Relaxed structures: amorphous Al0.5Be0.5O1.07N0.12 on GaN

The learned potential PET-MAD made the insulator by melting and quenching. DFT then relaxed each cell, the stacks only partly.

A cell of the glass alone (Al31Be31N7O67), relaxed in r2SCAN:
136
Lattice="11.0779 -0.038 -0.0299 -0.038 11.2173 -0.0182 -0.0299 -0.0182 11.5163" pbc="T T T"
Al 6.406 6.138 -0.011
O 7.534 10.231 0.038
O 10.835 6.406 0.348
O 9.428 8.503 0.33
O 5.402 1.112 0.413
O 8.046 6.506 0.398
Al 3.728 7.792 0.352
Al 4.37 10.711 0.386
Al 5.311 3.007 0.472
O 5.471 4.742 0.528
O 1.756 4.338 0.657
Al 0.263 0.491 0.827
N 9.675 1.212 0.867
Be 0.727 3.23 1.067
O 5.302 7.017 1.17
O 5.312 9.536 1.231
O 7.023 2.744 1.27
O 10.447 3.853 1.34
O 3.797 2.906 1.418
Be 0.114 5.323 1.383
Be 10.536 9.013 1.445
N 0.727 10.004 1.434
Be 6.89 9.982 1.411
O 1.249 1.842 1.503
Be 6.451 1.283 1.618
Be 3.04 4.297 1.625
O 3.213 11.14 1.646
Al 9.092 2.735 1.705
Al 8.605 7.572 1.793
Be 5.057 5.529 1.911
O 2.815 8.077 2.013
Al 2.877 1.552 2.076
Be 5.688 8.29 2.136
O 7.088 0.095 2.259
O 7.316 8.66 2.317
Al 2.258 9.764 2.426
N 3.631 5.334 2.698
O 0.658 5.962 2.731
O 9.998 8.362 2.76
Be 6.768 3.17 2.863
O 8.973 6.141 2.88
Al 2.32 6.596 2.971
O 6.224 4.793 3.131
O 5.82 1.881 3.334
N 8.37 3.255 3.387
Be 10.476 6.5 3.394
Be 6.434 0.386 3.572
Al 7.936 5.043 3.738
O 5.437 8.191 3.691
O 3.214 1.477 3.775
Be 4.492 2.331 4.016
Be 4.725 4.956 4.014
Be 6.878 8.888 3.955
O 2.407 10.083 4.177
Al 9.698 8.512 4.505
O 2.181 7.236 4.625
Be 4.645 7.492 4.745
N 6.555 10.513 4.745
O 4.399 3.62 4.823
Al 8.706 2.426 4.936
O 10.533 6.997 4.92
O 7.997 8.154 4.854
O 9.308 0.789 5.035
Be 2.418 8.798 5.149
Al 2.56 0.528 5.192
O 4.92 6.072 5.215
Be 10.657 0.085 5.377
O 10.378 9.795 5.375
O 8.092 5.479 5.493
O 4.007 8.602 5.711
Al 5.124 10.051 5.726
Al 7.854 0.102 5.828
Be 3.177 3.546 5.764
O 7.248 1.869 5.949
Be 7.881 6.987 5.857
Al 0.917 7.106 5.949
O 9.668 3.392 5.992
O 2.664 2.219 6.068
N 0.967 0.394 6.207
O 3.974 -0.001 6.307
Be 9.108 4.78 6.433
O 1.456 8.726 6.44
O 2.835 4.744 6.713
Al 4.451 5.408 6.747
Be 0.481 9.992 6.653
Al 6.243 2.466 7.235
Al 1.627 1.712 7.345
O 0.626 6.071 7.333
O 7.742 7.397 7.331
O 5.68 9.344 7.339
O 8.16 10.575 7.381
O 5.331 4.03 7.491
Al 4.069 8.458 7.481
Al 10.123 3.089 7.672
O 0.77 3.166 7.921
O 4.384 6.779 7.898
Al 7.335 9.091 7.872
O 9.53 4.763 7.957
O 10.765 10.217 7.986
Al 1.673 4.771 8.127
Al 4.022 0.124 8.169
O 5.576 1.118 8.184
Be 9.439 11.069 8.286
O 9.472 1.587 8.354
O 7.345 3.146 8.504
O 3.295 9.661 8.455
O 2.929 1.502 8.646
Be 10.546 5.818 8.639
Al 7.916 6.841 9.027
Be 8.197 2.021 9.07
Al 6.047 4.172 9.142
Be 5.08 6.863 9.301
Be 3.482 2.797 9.369
O 2.862 4.175 9.475
O 7.626 8.543 9.52
O 0.817 5.503 9.646
N 6.384 5.886 9.647
O 9.563 6.69 9.592
Al -0.008 10.07 9.684
Be 3.874 9.377 9.902
Al 5.797 1.068 10.043
O 9.366 10.525 9.956
O 5.069 2.862 10.107
O 4.663 10.888 10.05
O 7.525 1.303 10.209
O 4.627 7.985 10.193
O 0.758 8.653 10.357
Be 2.153 4.968 10.709
Al 0.908 6.961 10.712
Be 8.394 9.258 10.725
O 0.889 11.173 10.715
Al 8.589 0.337 11.241
O 2.57 6.529 11.175
Be 9.478 6.88 11.188
O 3.049 9.441 11.288
Be 1.472 9.781 11.415

A cell of the glass alone (Al31Be31N7O67), relaxed in r2SCAN:
136
Lattice="11.1465 0.0123 0.1849 0.0123 11.3453 -0.0008 0.1849 -0.0008 11.1977" pbc="T T T"
Al 2.247 8.675 0.089
Be 0.748 1.522 0.234
O 4.641 2.327 0.317
Be 8.677 8.929 0.295
Al 5.369 0.652 0.357
Al 8.042 1.743 0.404
Al 9.883 4.063 0.815
O 0.635 8.442 0.918
O 8.121 3.431 1.019
Al 0.822 6.659 0.991
O 2.587 10.26 1.091
N 10.318 5.933 1.203
O 5.84 6.817 1.188
O 2.676 3.862 1.276
Be 10.356 0.268 1.492
Al 5.278 8.548 1.529
O 9.071 1.054 1.708
O 5.262 10.435 1.719
O 6.308 1.364 1.79
O 8.895 8.897 1.824
N 1.202 1.509 1.867
Be 5.085 2.484 1.941
Be 2.54 2.378 1.964
Al 10.595 9.029 2.243
Be 6.948 6.762 2.324
Be 3.691 10.088 2.372
Al 1.564 11.14 2.428
O 5.575 3.917 2.524
Al 7.351 3.899 2.539
O 1.636 6.324 2.51
O 10.197 3.775 2.629
O 10.992 10.667 2.564
O 3.791 1.885 2.679
Be 6.211 0.122 2.811
Al 2.312 4.747 2.77
O 4.004 8.504 2.783
Al 0.156 2.516 3.04
Al 9.82 5.511 3.023
N 7.918 5.629 3.018
O 6.513 8.271 2.953
Be 7.918 9.188 3.085
Al 8.661 1.151 3.423
O 7.642 10.84 3.353
O 1.491 3.47 3.741
Be 5.016 4.703 3.728
O 11.008 8.295 3.715
N 2.868 10.675 3.718
O 7.625 2.621 3.774
Be 0.888 7.096 3.899
Be 5.177 8.362 3.853
Al 3.811 0.874 4.128
O 3.518 4.774 4.054
O 5.568 0.69 4.245
O 10.293 1.417 4.168
O 10.835 5.903 4.414
Be 3.084 8.959 4.413
O 8.456 8.841 4.534
Be 7.463 5.7 4.601
O 5.901 5.341 4.838
O 2 7.883 4.873
Al 6.723 1.745 5.064
Al 10.093 8.752 5.145
Al 2.608 3.677 5.206
O 4.62 8.654 5.21
O 8.212 0.845 5.349
Al 7.93 10.403 5.259
O 3.514 2.107 5.412
Be 9.858 0.784 5.569
O 8.447 5.951 5.741
Be 10.149 6.112 5.832
O 9.831 10.408 5.915
Be 5.262 5.09 6.232
Be 1.26 7.93 6.242
O 6.05 2.629 6.423
Be 4.512 2.769 6.376
O 1.353 3.696 6.412
N 10.801 7.743 6.419
O 6.667 10.256 6.374
Al 5.651 8.937 6.639
O 3.983 4.211 6.695
O 10.399 1.387 6.852
Be 7.619 6.266 7.011
Al 0.64 2.291 7.16
O 6.624 7.554 7.22
Be 6.893 3.654 7.311
O 10.529 5.43 7.327
O 6.339 5.112 7.379
Be 0.654 4.578 7.613
O 1.964 8.257 7.644
Al 9.893 10.257 7.746
Be 3.454 7.887 7.791
O 1.882 1.299 7.897
O 8.238 3.311 7.883
O 4.132 6.489 7.891
Al 10.102 7.252 8.003
O 4.492 9.052 8.017
Be 5.708 6.517 8.105
O 8.663 0.155 8.277
Al 9.292 1.882 8.28
O 9.048 8.766 8.267
O 8.534 6.309 8.366
Al 9.419 4.571 8.496
Al 3.431 4.901 8.462
O 1.729 5.363 8.518
N 10.835 3.227 8.571
Be 1.482 9.368 8.632
N 0.243 10.445 8.65
Be 1.286 0.3 8.93
Be 2.597 1.942 9.11
Al 7.638 7.888 9.085
O 3.321 3.24 9.282
Be 1.287 6.492 9.449
O 6.207 6.884 9.528
O 10.96 7.036 9.59
O 6.71 9.479 9.576
Al 4.916 9.522 9.665
Al 7.86 10.819 9.676
O 2.499 9.655 9.825
O 9.252 1.938 10.114
Be 10.552 2.812 10.057
O 2.145 0.974 10.249
O 9.498 4.756 10.297
O 4.303 5.197 10.328
Be 10.609 10.685 10.287
O 4.537 11.082 10.402
O 7.083 0.69 10.664
O 9.177 10.175 10.67
Be 2.973 11.009 10.712
Al 9.742 6.428 10.782
O 2.095 6.902 10.77
O 8.487 7.647 10.751
Al 5.195 6.587 10.853
Al 3.832 3.637 10.971
O 4.452 8.337 11.106
O 11.186 0.228 11.337
O 11.317 2.961 11.35

A cell of the glass alone (Al31Be31N7O67), relaxed in r2SCAN:
136
Lattice="11.5292 -0.0191 -0.1287 -0.0191 11.3697 -0.024 -0.1287 -0.024 11.5233" pbc="T T T"
O 2.773 8.115 0.024
O 4.38 6.357 0.081
O 1.333 10.375 0.092
O 10.197 4.914 0.162
Al 10.911 9.956 0.176
O 5.171 0.575 0.259
Al 5.697 10.319 0.449
O 2.878 2.245 0.465
Be 4.292 7.882 0.527
O 7.445 10.312 0.454
O 9.192 0.995 0.596
Be 2.619 3.743 0.721
Be 1.915 9.084 0.662
N 5.588 3.38 0.802
Al 7.243 4.201 0.824
Al 8.205 8.622 0.878
Be 7.918 0.26 1.103
Al 4.935 5.134 1.132
O 1.195 4.216 1.405
O 9.703 9.482 1.384
O 8.948 6.983 1.534
Be 9.604 5.512 1.559
O 11.283 11.205 1.625
Be 10.342 1.104 1.657
Be 1.295 10.878 1.676
O 6.391 5.605 1.928
Be 5.532 0.6 2.112
O 8.452 4.219 2.116
O 3.648 4.354 2.079
O 1.431 9.205 2.106
O 7.072 0.894 2.195
O 4.255 8.01 2.207
O 5.24 10.399 2.196
Be 5.111 3.098 2.456
O 7.267 8.545 2.535
O 2.262 0.221 2.64
O 10.757 2.266 2.635
O 10.768 5.465 2.688
Al -0.016 3.851 2.783
Al 2.227 4.908 2.85
O 1.856 6.621 2.829
Al 2.646 8.203 2.917
O 4.682 1.643 2.997
Al 5.597 8.883 3.047
Al 10.303 10.185 2.966
Al 8.592 7.54 3.164
Al 7.236 4.827 3.321
Be 0.347 6.43 3.312
O 9.332 0.307 3.359
Be 3.341 1.009 3.388
Be 7.868 0.861 3.456
O 5.95 3.645 3.706
Be 10.173 1.555 3.881
O 9.891 8.611 3.889
N 1.23 4.165 4.131
O 8.176 6.135 4.142
Al 1.815 10.773 4.155
O 0.027 10.826 4.406
Be 5.882 2.274 4.524
N 2.466 9.093 4.571
O 7.388 1.636 4.674
O 5.347 8.667 4.737
O 0.344 6.866 4.847
O 2.949 0.605 4.869
Be 10.529 7.901 5.196
O 9.933 2.184 5.263
Be 8.354 2.611 5.537
Al 0.622 5.119 5.504
Al 9.024 5.557 5.641
O 7.904 4.169 5.68
Al 1.466 8.025 5.691
Al 3.973 8.976 5.692
O 5.346 1.67 5.927
Al 11.036 10.555 5.966
O 9.52 7.173 6.161
Al 3.902 0.759 6.32
Be 6.875 1.093 6.28
Be 10.761 3.088 6.305
N 10.581 4.696 6.256
N -0.024 8.82 6.499
O 3.041 7.605 6.576
O 6.919 10.982 6.74
O 9.582 11.128 6.705
Be 9.695 1.327 6.795
O 4.309 10.391 6.772
N 8.072 2.108 7.122
Be 7.458 3.666 7.145
O 1.401 5.57 7.054
O 0.905 11.086 7.095
Be 10.214 8.039 7.324
Be 1.152 1.227 7.393
Be 5.777 10.196 7.369
O 2.754 1.512 7.458
N 11.278 2.071 7.45
Be 0.831 9.652 7.655
Al 11.276 5.498 7.807
Al 2.839 6.289 7.793
Al 8.159 10.327 7.88
O 6.784 4.571 8.147
O 9.186 8.882 8.227
O 4.004 5.073 8.393
Be 5.538 5.418 8.445
O 11.039 7.137 8.426
O 6.425 9.401 8.517
Be 8.296 1.702 8.607
Be 3.037 1.62 8.943
Al 11.014 2.788 9.123
O 1.109 9.379 9.099
O 8.195 0.232 9.194
O 11.317 4.513 9.212
O 6.118 6.6 9.246
O 2.271 6.996 9.239
Be 7.378 5.52 9.373
O 8.905 6.077 9.373
O 9.37 2.334 9.594
Be 3.599 4.059 9.577
Al 9.36 7.785 9.649
O 4.045 2.548 9.657
O 1.909 0.931 9.796
Al 6.326 8.234 9.836
Al 0.655 7.704 9.851
Al 0.919 10.874 9.964
O 10.739 11.143 10.297
Al 9.335 0.775 10.416
Be 9.025 5.138 10.612
O 7.926 8.177 10.667
O 10.757 8.45 10.655
O 0.343 2.727 10.843
O 2.702 4.514 10.793
O 7.571 4.682 10.779
Al 2.606 6.364 10.888
Be 1.633 1.939 10.992
O 0.817 6.322 11.098
Al 0.184 4.652 11.204
O 5.228 8.768 11.192
Al 4.453 2.127 11.393

A cell of the glass alone (Al31Be31N7O67), relaxed in r2SCAN:
136
Lattice="11.0698 -0.1333 0.1462 -0.1333 11.3585 -0.0239 0.1462 -0.0239 11.3239" pbc="T T T"
Be 4.217 2.375 0.112
Al 9.581 10.077 0.188
O 1.164 8.138 0.331
Be 8.85 1.841 0.378
O 5.675 2.929 0.42
O 5.3 8.301 0.476
Be 1.373 9.657 0.458
O 7.809 9.694 0.627
O 5.558 11.189 0.579
O 0.88 1.908 0.657
N 8.312 5.292 0.726
O 3.355 0.965 0.773
Be 6.662 5.346 0.822
O 3.291 6.595 1.008
Be 1.784 6.987 1.16
Be 4.461 7.529 1.507
Al 9.15 3.875 1.651
N 8.151 2.34 1.801
O 1.633 10.472 1.823
Al 6.385 3.091 2.003
O 10.92 3.678 1.951
O 9.795 9.645 1.998
O 0.887 6.259 2.127
Be 8.239 9.891 2.096
Al 3.193 0.03 2.304
Al 6.015 0.169 2.282
O 6.187 4.885 2.327
Be 8.343 5.974 2.308
Al 0.477 2.248 2.365
Be 10.926 5.037 2.778
Al 0.07 10.388 2.821
O 10.588 0.649 2.919
O 5.443 1.821 2.882
O 4.499 10.473 2.865
O 4.925 7.58 2.965
N 7.511 11.04 2.989
Al 8.81 1.116 3.079
O 9.276 5.012 3.148
O 7.573 6.971 3.168
Be 5.973 6.395 3.348
Be 1.359 6.16 3.571
O 2.97 1.101 3.673
Be 4.298 1.885 3.964
O 1.031 2.637 3.989
Al 4.807 9.041 3.963
O 0.775 9.474 4.11
O 0.299 5.222 4.18
O 8.785 2.084 4.527
O 2.317 6.751 4.509
Be 6.902 10.852 4.459
Be 1.851 1.543 4.736
Be 0.869 3.923 4.919
Be 9.824 4.849 4.861
Al 7.724 6.823 4.904
O 6.226 9.567 4.862
O 6.002 6.356 5.034
Al 1.853 8.426 4.957
O 3.54 8.933 5.188
O 6.597 0.759 5.256
O 4.446 2.356 5.449
Be 7.598 1.894 5.465
O 2.199 4.303 5.756
O 8.771 5.652 5.769
O 10.444 3.707 5.912
O 10.116 0.339 6.014
O 8.025 8.145 5.979
Al 9.787 2.031 6.128
Al 5.184 0.929 6.252
Al 2.12 6.061 6.281
Be 6.864 9.182 6.318
N 1.973 1.444 6.352
Al 3.048 2.939 6.485
O 1.28 7.707 6.473
O 4 10.949 6.548
Al 5.377 6.719 6.645
Be 2.677 0.056 6.738
Be 4.099 9.332 6.655
O 8.096 2.482 6.782
Be 9.136 8.058 7.016
O 5.566 8.528 7.032
O 3.708 6.358 7.117
O 10.241 9.053 7.067
Al 9.46 10.602 7.186
O 7.652 10.363 7.305
Al 8.33 5.666 7.545
Be 0.444 8.511 7.455
Al 10.646 3.955 7.712
O 0.847 5.328 7.685
O 6.588 5.906 7.702
O 1.581 10.685 7.678
O 5.807 1.254 7.822
O 10.738 2.237 7.833
Al 0.763 0.945 7.885
O 3.661 3.123 8.125
O 9.074 7.119 8.22
O 3.504 8.82 8.171
Al 6.846 -0.023 8.525
Al 7.808 2.822 8.475
Be 3.617 7.058 8.599
O 10.317 -0.113 8.693
Be 5.084 2.356 8.719
N 9.017 4.343 8.673
Be 5.102 8.84 8.655
O 0.962 8.39 8.945
Al 2.197 9.661 8.949
O 8.036 1.185 9.195
O 6.273 3.357 9.157
Be 6.298 6.369 9.171
O 5.025 7.344 9.274
Al 1.242 5.42 9.383
O 1.704 1.33 9.466
N 5.687 10.194 9.539
Be 9.399 0.611 9.647
Al 2.732 2.796 9.614
Be 8.642 7.771 9.601
O 2.815 6.1 9.681
O 4.371 1.598 9.963
O 1.181 3.779 9.968
O 7.264 7.401 10.006
O 10.889 5.953 10.395
Al 0.124 7.854 10.371
Be 5.945 3.922 10.541
Al 9.404 4.847 10.479
O 9.679 8.551 10.462
O 2.812 10.403 10.479
Al 4.573 -0.06 10.621
Be 5.864 7.229 10.751
N 5.75 5.521 10.873
O 3.515 3.682 11.01
Al 3.875 5.439 11.019
O 0.432 10.498 11.049
Al 1.737 0.517 11.067
Be 0.377 3.074 11.14
O 9.839 3.14 11.133
O 9.46 0.46 11.181
Al 6.403 9.648 11.198

A cell of the glass alone (Al31Be31N7O67), relaxed in r2SCAN:
136
Lattice="11.1915 -0.0472 -0.1482 -0.0472 11.3636 -0.0583 -0.1482 -0.0583 11.0971" pbc="T T T"
O 9.376 3.024 -0.108
O 7.571 7.952 -0.118
O 0.068 0.684 0.001
Al 2.794 3.862 0.064
O 10.018 9.055 0.096
O 1.033 3.518 0.272
Al 6.697 6.492 0.438
Al 6.538 9.278 0.477
O 6.702 2.527 0.614
Al 11.114 10.34 0.649
Al 4.448 11.245 0.574
N 10.335 5.636 0.659
Be 4.16 8.788 0.847
Al 10.59 7.483 0.947
Be 0.563 4.827 1.025
Be 4.984 5.028 1.04
Be 8.216 2.776 1.081
O 7.331 10.637 1.055
O 5.524 8.064 1.313
N 4.069 3.793 1.418
O 1.167 7.682 1.379
O 3.974 10.003 1.816
O 4.744 1.016 1.909
Al 5.431 2.601 1.859
O 5.996 5.751 1.926
O 8.17 4.053 2.055
O 1.592 5.073 2.206
Al 9.65 4.887 2.256
O 8.503 1.678 2.397
O 9.81 7.901 2.425
O 0.247 10.556 2.491
Al 7.707 0.029 2.621
O 10.755 3.514 2.627
Al 1.836 6.77 2.78
Be 1.088 3.683 2.904
Be 3.369 3.919 2.939
Al 5.345 7.12 2.886
Be 9.843 2.3 3.17
Be 10.326 11.224 3.15
Be 7.772 3.145 3.271
O 8.997 10.474 3.252
Al 4.349 11.146 3.286
Be 9.373 8.993 3.421
O 6.251 2.823 3.47
O 2.263 2.942 3.473
N 3.555 7.176 3.48
Be 1.501 10.485 3.459
O 6.238 -0.013 3.625
O 2.632 0.178 3.632
O 9.509 5.798 3.725
O 10.699 1.193 3.781
Be 10.322 7.154 3.774
O 4.209 4.509 4.129
O 6.535 7.472 4.067
O 0.696 6.74 4.171
Be 6.087 1.39 4.332
O 8.823 3.212 4.514
O 1.511 9.331 4.526
O 4.498 1.7 4.645
Al 2.661 1.609 4.726
Be 5.038 3.3 4.715
O 9.934 8.427 4.737
Al 3.109 8.561 4.78
O 4.27 9.921 5.011
Al 9.378 4.812 5.128
Al 3.668 5.927 5.088
Be 10.91 1.611 5.226
O 7.217 1.393 5.505
Al 6.774 6.844 5.618
Al 0.161 9.029 5.749
N 1.174 2.189 5.838
Be 8.556 2.255 5.837
Be 1.014 3.763 5.825
O 2.228 4.877 5.939
Al 0.989 6.292 5.915
O 2.733 7.261 5.938
O 8.063 5.638 6.043
N 10.909 4.649 6.087
O 9.749 1.324 6.192
O 5.513 3.493 6.222
O 5.165 6.126 6.157
Be 7.218 0.073 6.38
O 2.979 0.515 6.434
Be 9.76 11.193 6.475
O 8.337 10.462 6.562
Al 4.354 10.908 6.556
N 0.098 10.616 6.69
O 0.305 7.612 6.89
Al 1.35 0.813 7.002
Al 6.399 2.199 6.976
Be 5.207 4.776 7.047
O 6.694 7.936 7.044
O 7.95 3.083 7.209
N 5.958 0.404 7.393
Be 2.507 4.797 7.504
Al 7.97 4.803 7.616
Al 7.922 9.093 7.587
Be 5.556 6.919 7.733
Al 10.885 4.177 7.909
O 3.913 4.55 7.93
Be 1.021 10.219 7.952
O 4.314 9.971 8.126
O 6.394 5.459 8.17
O 1.259 5.085 8.372
Be 0.701 7.872 8.382
O 1.811 9.002 8.382
O 9.223 8.364 8.474
O 1.459 0.228 8.672
O 9.4 4.92 8.704
O 4.36 7.217 8.723
O 11.011 2.682 8.778
Be 4.292 3.549 8.959
Al 3.458 8.699 8.979
Al 5.697 10.801 8.987
O 7.278 9.883 9.167
O 5.8 3.306 9.279
Be 6.21 4.851 9.658
Be 1.456 5.905 9.651
O 3.252 2.816 9.793
O 0.769 7.248 9.822
Be 3.718 1.418 10.027
Al 8.587 8.821 9.991
O 5.203 0.908 10.081
Be 3.851 6.478 10.116
Be 6.038 2.214 10.327
Al 1.428 -0.021 10.351
Al 10.806 2.318 10.448
Al 9.117 4.705 10.48
O 2.629 5.476 10.524
O 7.464 5.215 10.591
O 5.036 9.878 10.626
O 5.112 5.668 10.678
O 3.172 8.069 10.75
O 2.936 0.501 10.926
Be 1.542 8.164 10.996
O 1.159 9.765 10.975

A cell of the glass alone (Al31Be31N7O67), relaxed in r2SCAN:
136
Lattice="11.3333 -0.1313 -0.0071 -0.1313 11.2258 0.102 -0.0071 0.102 11.3828" pbc="T T T"
O 8.875 7.696 0.168
Al 8.524 9.456 0.457
Be 10.272 2.427 0.624
Be 10.041 5.003 0.705
Be 5.219 6.23 0.786
O 6.799 6.295 1.004
Be 10.296 10.867 0.956
O 10.774 3.772 1.145
O 2.481 3.859 1.213
O 11.087 8.252 1.246
Al 5.453 9.376 1.226
N 10.601 1.1 1.386
O 5.165 2.532 1.362
O 2.298 6.883 1.376
Be 9.893 7.288 1.353
O 4.468 5.163 1.6
O 4.886 7.721 1.639
O 7.764 1.318 1.701
O 7.12 8.833 1.768
Be 4.197 3.634 1.864
O 10.056 5.907 1.93
Be 3.396 7.954 1.903
O 2.164 1.087 2.008
O 9.174 10.208 2.007
Be 0.672 1.575 2.073
Al 6.072 1.327 2.232
Be 6.496 7.319 2.177
N 2.667 9.308 2.206
Be 9.226 0.791 2.348
Al 2.745 5.318 2.271
Al 1.127 8.443 2.272
N 5.094 10.861 2.258
Al 3.179 10.984 2.492
Al 10.995 4.551 2.792
Be 8.152 9.374 2.956
O 3.647 3.376 3.321
O 1.175 5.419 3.345
O 0.668 2.494 3.402
Al 2.447 2.056 3.612
O 3.416 6.198 3.75
O 6.367 6.963 3.812
O 9.248 1.162 3.878
O 8.791 8.041 3.879
O 0.452 8.641 3.909
O 3.354 0.493 4.039
O 6.153 1.258 4
O 9.934 3.881 4.025
Al 5.826 10.691 4.031
O 7.481 10.18 4.111
Be 2.003 6.267 4.39
Al 10.523 2.214 4.511
Al 4.959 6.141 4.548
Be 7.489 7.665 4.673
Al 10.205 8.64 4.699
Be 7.328 1.832 4.835
Be 3.879 3.545 4.816
Be 8.578 11.136 4.91
O 7.347 3.376 5.1
Be 1.428 8.702 5.202
O 4.87 9.685 5.194
O 9.954 10.288 5.231
O 2.76 2.672 5.401
O 4.898 4.522 5.446
Al 8.848 4.289 5.45
O 1.868 7.262 5.537
Al 3.417 10.794 5.582
O 0.25 1.445 5.717
O 7.881 0.747 5.907
O 4.677 6.919 6.118
N 1.757 10.138 6.074
O 10.162 5.309 6.203
Al -0.021 10.966 6.195
O 7.179 7.942 6.257
O 10.702 8.005 6.283
O 9.578 2.845 6.373
Al 5.454 8.454 6.386
Al 1.561 2.297 6.56
Al 6.318 4.033 6.551
O 7.617 5.293 6.627
O 4.388 0.329 6.808
Be 10.216 6.668 6.825
Be 2.077 7.007 7.021
Be 4.247 5.675 7.052
Al 8.31 1.784 7.246
O 0.871 3.665 7.338
Be 5.657 1.09 7.427
O 6.538 2.42 7.4
Al 10.528 4.083 7.482
O 2.764 5.708 7.535
Be 0.111 8.817 7.516
Al 7.668 6.808 7.605
O 1.916 1.275 7.934
O 5.342 4.965 7.925
O 1.359 7.984 7.987
O 5.013 8.818 8.043
N -0.064 10.379 8.004
Al 1.807 10.723 7.954
O 9.35 6.902 8.127
Be 4.52 10.462 8.153
O 5.969 0.019 8.479
O 0.02 5.464 8.639
O 9.007 0.952 8.655
O 9.337 3.576 8.729
Al 1.67 4.825 8.657
O 3.143 10.372 9.031
Be 1.229 2.081 9.106
O 7.083 7.315 9.281
Al 10.306 11.12 9.328
Be 9.752 2.192 9.421
Al 10.346 6.418 9.493
Be 1.378 8.018 9.498
O 11.187 1.524 9.586
O 1.949 3.317 9.631
Al 5.471 8.056 9.633
Al 5.484 4.971 9.671
Be 8.593 4.071 10.027
O -0.025 7.84 10.122
O 7.169 4.768 10.163
Be 3.459 9.488 10.246
Al 6.001 11.068 10.25
O 2.23 5.681 10.292
O 4.497 3.736 10.464
O 4.946 6.524 10.462
O 2.541 8.289 10.453
O 6.208 1.566 10.693
O 9.407 5.462 10.702
N 5.076 9.538 10.768
O 9.027 2.603 10.904
Al 2.788 4.114 10.927
Al 7.729 6.426 10.912
N 10.133 10.199 10.918
Be 10.819 8.777 11.126
O 7.536 10.83 11.079
Be 5.286 2.664 11.232
Be 2.47 6.923 11.171
Al 7.849 1.362 11.358
